Relaxed surfaces of LaMg6Ge2 (P4/mmm)

Miller indices refer to the conventional cell with roughly a = 4.4 Å, c = 10.6 Å. A slab's termination, or an adsorbate's site, needn't be the most stable one. Unless it was free, the lattice is the bulk crystal's, which may come from another functional.

A (112) slab (8 Ge, 4 La and 24 Mg atoms), relaxed in r2SCAN:
36
Lattice="6.1892 0 0 0 12.2236 0 0 0 24.927" pbc="T T F"
Ge 0 6.404 7.786
Mg 3.095 1.433 8.303
Mg 1.534 4.234 8.268
Mg 4.655 4.234 8.268
Mg 0 1.458 8.425
La 3.095 7.403 8.555
Mg 1.568 10.882 8.554
Mg 4.622 10.882 8.554
Ge 0 8.594 9.008
Ge 3.095 4.85 10.482
Mg 1.535 2.625 10.966
Mg 4.654 2.625 10.966
La 0 5.952 11.137
Mg 0 12.084 11.099
Mg 3.095 12.086 11.125
Mg 1.526 9.276 11.249
Mg 4.664 9.276 11.249
Ge 3.095 7.05 11.739
Ge 0 3.295 13.188
Mg 1.569 1.07 13.678
Mg 4.62 1.07 13.678
La 3.095 4.393 13.79
Mg 0 10.483 13.802
Mg 3.095 10.485 13.828
Mg 1.56 7.72 13.961
Mg 4.63 7.72 13.961
Ge 0 5.495 14.445
Ge 3.095 1.751 15.919
La 0 2.942 16.372
Mg 1.527 11.686 16.373
Mg 4.662 11.686 16.373
Mg 3.095 8.887 16.502
Mg 0 8.912 16.624
Mg 1.56 6.111 16.659
Mg 4.629 6.111 16.659
Ge 3.095 3.941 17.141

A (001) slab (4 Ge, 2 La and 12 Mg atoms), relaxed in r2SCAN with the first 8 atoms held:
18
Lattice="4.3765 0 0 0 4.3765 0 0 0 34.3832" pbc="T T F"
Mg 2.188 0 13.684
Mg 0 2.188 13.684
Mg 0 0 16.022
Mg 2.188 2.188 16.022
Mg 2.188 0 18.361
Mg 0 2.188 18.361
Ge 2.188 2.188 20.028
La 0 0 21.293
Mg 2.188 0 7.827
Mg 0 2.188 7.827
Ge 2.188 2.188 9.456
La 0 0 10.737
Ge 2.188 2.188 12.031
Ge 2.188 2.188 22.577
Mg 2.188 0 24.231
Mg 0 2.188 24.231
Mg 0 0 26.516
Mg 2.188 2.188 26.606

A (113) slab (20 Ge, 10 La and 60 Mg atoms), relaxed in r2SCAN:
90
Lattice="12.3785 0 0 3.0946 14.0464 0 0 0 27.2516" pbc="T T F"
La 12.378 0.038 8.163
Mg 4.604 3.25 8.532
Mg 7.78 3.252 8.522
Mg 1.506 3.343 8.629
Mg 10.871 3.343 8.622
Ge 2.911 0.994 8.672
Ge 9.469 0.993 8.667
Mg 6.19 6.024 8.793
Mg 3.102 6.104 8.925
Mg 9.275 6.086 8.935
Mg 12.377 6.089 8.854
Ge 3.103 11.164 9.104
Mg 7.74 8.829 9.323
Mg 10.817 8.848 9.319
Mg 4.624 8.859 9.283
Mg 13.942 8.875 9.28
Ge 9.263 11.043 9.277
La 6.241 12.02 10.173
La 12.323 12.03 10.16
Mg 4.645 1.141 10.797
Mg 7.733 1.14 10.789
Mg 1.55 1.208 11.035
Mg 10.825 1.205 11.031
Ge 3.09 12.876 11.016
Ge 9.288 12.877 10.973
Mg 6.191 3.982 11.248
Mg 3.111 3.998 11.272
Mg 9.268 3.996 11.268
Mg 12.377 4.015 11.386
Mg 4.631 6.746 11.638
Mg 7.727 6.741 11.646
Mg 1.567 6.764 11.642
Ge 6.155 9.011 11.589
Ge 12.408 9.028 11.574
Mg 10.83 6.759 11.652
La 3.1 9.964 12.471
La 9.278 9.962 12.482
Mg 7.739 13.176 13.227
Mg 10.831 13.177 13.226
Ge 6.2 10.886 13.292
Ge 12.367 10.877 13.297
Mg 4.63 13.154 13.285
Mg 13.932 13.156 13.284
Mg 6.189 1.907 13.533
Mg 3.095 1.91 13.626
Mg 9.284 1.91 13.626
Mg 12.379 1.912 13.718
Mg 1.545 4.69 14.025
Mg 4.654 4.712 13.966
Mg 7.73 4.71 13.967
Mg 10.831 4.688 14.026
Ge 3.084 6.98 13.96
Ge 9.295 6.989 13.955
La 6.184 7.902 14.78
La 12.384 7.903 14.769
Mg 4.652 11.12 15.614
Mg 7.716 11.102 15.609
Mg 10.832 11.107 15.6
Mg 13.936 11.125 15.605
Ge 9.254 8.838 15.677
Ge 3.129 8.855 15.662
Mg 9.285 13.85 15.865
Mg 3.093 13.884 16.003
Mg 6.173 13.868 15.979
Mg 12.395 13.87 15.983
Mg 4.639 2.612 16.217
Mg 7.742 2.615 16.221
Ge 6.193 4.989 16.236
Ge 12.374 4.989 16.278
Mg 1.544 2.679 16.454
Mg 10.835 2.68 16.462
La 3.043 5.846 17.079
La 9.34 5.836 17.091
Mg 10.846 9.018 17.932
Mg 13.922 9.036 17.928
Ge 12.4 6.823 17.975
Mg 4.66 9.007 17.969
Mg 7.72 8.991 17.972
Ge 6.18 6.701 18.148
Mg 6.182 11.762 18.327
Mg 12.387 11.78 18.316
Mg 9.285 11.777 18.398
Mg 3.094 11.842 18.458
Mg 4.684 0.476 18.623
Mg 7.696 0.476 18.63
Ge 3.279 2.825 18.579
Ge 9.098 2.826 18.584
Mg 1.585 0.57 18.72
Mg 10.788 0.567 18.729
La 6.189 3.781 19.088

A (102) slab (16 Ge, 8 La and 48 Mg atoms), relaxed in r2SCAN:
72
Lattice="8.7529 0 0 0 13.7012 0 0 0 29.1079" pbc="T T F"
Mg 2.188 2.52 7.877
Mg 2.188 13.118 8
Mg 6.565 12.951 8.075
Ge 6.565 10.337 8.752
Ge 2.188 10.445 8.752
Mg 0.041 4.477 9.243
Mg 4.335 4.477 9.243
Mg 4.497 1.289 9.32
Mg 8.632 1.289 9.32
La 0.003 8.188 9.7
La 4.374 8.188 9.7
Mg 4.382 11.686 9.665
Mg 8.747 11.686 9.665
Ge 6.565 5.772 10.065
Ge 2.188 5.808 10.187
Mg 2.188 3.108 10.939
Mg 6.565 3.136 10.95
Mg 2.188 13.643 11.082
Mg 6.565 13.603 11.139
Mg 2.188 10.384 11.46
Mg 6.565 10.37 11.453
Ge 2.188 7.629 12.019
Ge 6.565 7.562 11.968
Mg 4.385 1.694 12.619
Mg 8.744 1.694 12.619
La 0.001 5.309 12.887
La 4.376 5.309 12.887
Mg 0.014 12.197 12.869
Mg 4.362 12.197 12.869
Mg 4.387 8.965 13.11
Mg 8.743 8.965 13.11
Ge 2.188 2.946 13.688
Ge 6.565 2.971 13.726
Mg 2.188 0.293 14.329
Mg 6.565 0.292 14.331
Mg 6.565 10.767 14.541
Mg 2.188 10.766 14.566
Mg 2.188 7.539 14.777
Mg 6.565 7.538 14.779
Ge 2.188 4.861 15.382
Ge 6.565 4.886 15.42
Mg 0.01 12.568 15.998
Mg 4.366 12.568 15.998
La -0.001 2.523 16.221
La 4.377 2.523 16.221
Mg 4.39 9.336 16.238
Mg 8.739 9.336 16.238
Mg 0.009 6.138 16.489
Mg 4.368 6.138 16.489
Ge 6.565 0.202 17.089
Ge 2.188 0.269 17.14
Mg 6.565 11.148 17.648
Mg 2.188 11.163 17.655
Mg 2.188 7.93 17.969
Mg 6.565 7.89 18.026
Mg 2.188 4.695 18.158
Mg 6.565 4.723 18.169
Ge 6.565 2.023 18.921
Ge 2.188 2.06 19.043
Mg 0.005 9.847 19.443
Mg 4.371 9.847 19.443
La 4.379 13.344 19.408
La 8.75 13.344 19.408
Mg 0.121 6.543 19.788
Mg 4.256 6.543 19.788
Mg 4.418 3.354 19.864
Mg 8.712 3.354 19.864
Ge 6.565 11.088 20.356
Ge 2.188 11.196 20.356
Mg 2.188 8.581 21.033
Mg 6.565 8.415 21.108
Mg 6.565 5.312 21.231
